Relaxed structures: In0.75Al0.25P0.75Sb0.25/In0.5625Al0.4375As on InP(001)

Each layer is strained to the substrate's lattice, and an alloy is one quasirandom cell.

Bulk In0.75Al0.25P0.75Sb0.25, strained in its (001) plane (4 Al, 12 In, 12 P and 4 Sb atoms), relaxed in r2SCAN+rVV10:
32
Lattice="8.3226 0 0 0 8.3226 0 0 0 11.9646" pbc="T T T"
Al 4.026 4.147 0.652
Al 4.135 0.022 0.771
In 0.148 4.004 0.762
In 8.311 0.124 0.877
P 2.196 0.036 2.158
P 6.103 0.028 2.186
P 2.233 4.127 2.194
Sb 6.134 4.154 2.217
In 2.137 6.268 3.634
In 2.153 2.059 3.677
In 6.203 6.391 3.823
In 6.183 1.95 3.852
P 0.065 2.058 5.152
P 0.065 6.273 5.158
P 4.093 1.957 5.286
P 4.102 6.357 5.295
Al 4.025 0.021 6.63
In 4.081 4.134 6.617
In 0.111 4.162 6.628
In 0.134 0.007 6.68
P 2.222 0.03 8.124
Sb 6.126 0.123 8.215
P 2.118 4.137 8.202
Sb 6.234 4.043 8.312
In 2.255 6.276 9.581
In 2.138 2.046 9.705
In 6.016 6.268 9.875
Al 6.196 2.052 10.013
P 8.298 2.025 11.151
Sb 0.059 6.266 11.211
P 4.179 2.059 11.349
P 4.037 6.268 11.443

A superlattice of the two layers (17 Al, 24 As, 31 In, 19 P and 5 Sb atoms), relaxed in r2SCAN:
96
Lattice="8.3226 0 0 0 8.3226 0 0 0 35.6727" pbc="T T T"
In 0.106 4.192 0.681
Al 4.042 4.182 0.662
In 8.284 8.293 0.711
Al 4.17 8.301 0.787
P 2.192 4.176 2.136
P 2.156 8.304 2.076
Sb 6.142 4.188 2.223
P 6.145 8.289 2.166
In 2.109 2.049 3.577
In 2.135 6.273 3.638
In 6.218 1.932 3.792
In 6.203 6.386 3.865
P 0.073 2.053 5.135
P 4.082 1.951 5.195
P 0.073 6.27 5.178
P 4.092 6.355 5.308
Al 4.02 0.043 6.602
In 4.078 4.103 6.6
In 0.113 4.151 6.632
In 0.135 0.012 6.684
P 2.23 0.039 8.116
Sb 6.115 0.134 8.211
P 2.123 4.132 8.207
Sb 6.229 4.04 8.323
In 2.256 6.285 9.583
In 2.137 2.041 9.712
In 6.014 6.279 9.888
Al 6.197 2.047 10.032
P 8.306 1.998 11.171
Sb 0.066 6.291 11.237
P 4.171 2.054 11.363
P 4.031 6.275 11.462
Al 4.018 4.142 12.631
In 0.181 3.996 12.713
Al 4.127 0.03 12.772
In 0.012 0.13 12.92
Sb 6.156 4.138 14.139
P 2.229 0.052 14.233
P 6.085 0.052 14.193
P 2.235 4.11 14.193
In 2.156 6.235 15.663
In 6.202 6.361 15.748
In 6.162 1.994 15.849
In 2.19 2.091 15.769
P 0.029 6.286 17.111
P 0.031 2.047 17.168
P 4.165 6.171 17.286
P 4.151 2.148 17.407
In 8.306 4.185 18.575
Al 4.184 4.194 18.652
In 0.026 8.307 18.678
In 4.155 8.283 18.76
As 6.168 4.171 20.136
As 2.162 4.267 20.061
As 2.064 8.235 20.302
As 6.273 8.322 20.311
Al 6.239 2.138 21.587
In 2.09 2.164 21.645
Al 2.087 6.174 21.609
Al 6.244 6.19 21.586
As 4.173 6.131 22.962
As 8.318 6.119 22.96
As 4.291 2.183 23.084
As 8.199 2.19 23.074
Al 4.2 4.195 24.492
Al 8.286 4.191 24.495
In 4.199 8.282 24.489
In 8.279 8.282 24.496
As 2.082 4.165 25.797
As 6.242 4.279 25.916
As 2.087 0.005 26.011
As 6.228 8.22 26.133
In 2.094 2.151 27.497
In 6.228 2.151 27.493
In 2.091 6.181 27.496
Al 6.23 6.182 27.492
As 8.206 6.202 28.934
As 4.275 6.105 28.988
As 8.318 2.107 29.054
As 4.164 2.207 29.11
In 4.21 8.282 30.476
In 8.254 8.279 30.539
Al 4.189 4.195 30.553
In 8.277 4.196 30.616
As 2.198 4.278 32.002
As 2.098 8.198 31.996
As 6.101 4.163 32.127
As 6.2 0.001 32.188
In 2.138 2.058 33.436
Al 6.169 2.097 33.528
Al 6.173 6.228 33.517
Al 2.132 6.257 33.469
As 0.01 6.242 34.739
As 8.242 2.083 34.834
As 4.132 6.271 34.97
As 4.222 2.055 35.059
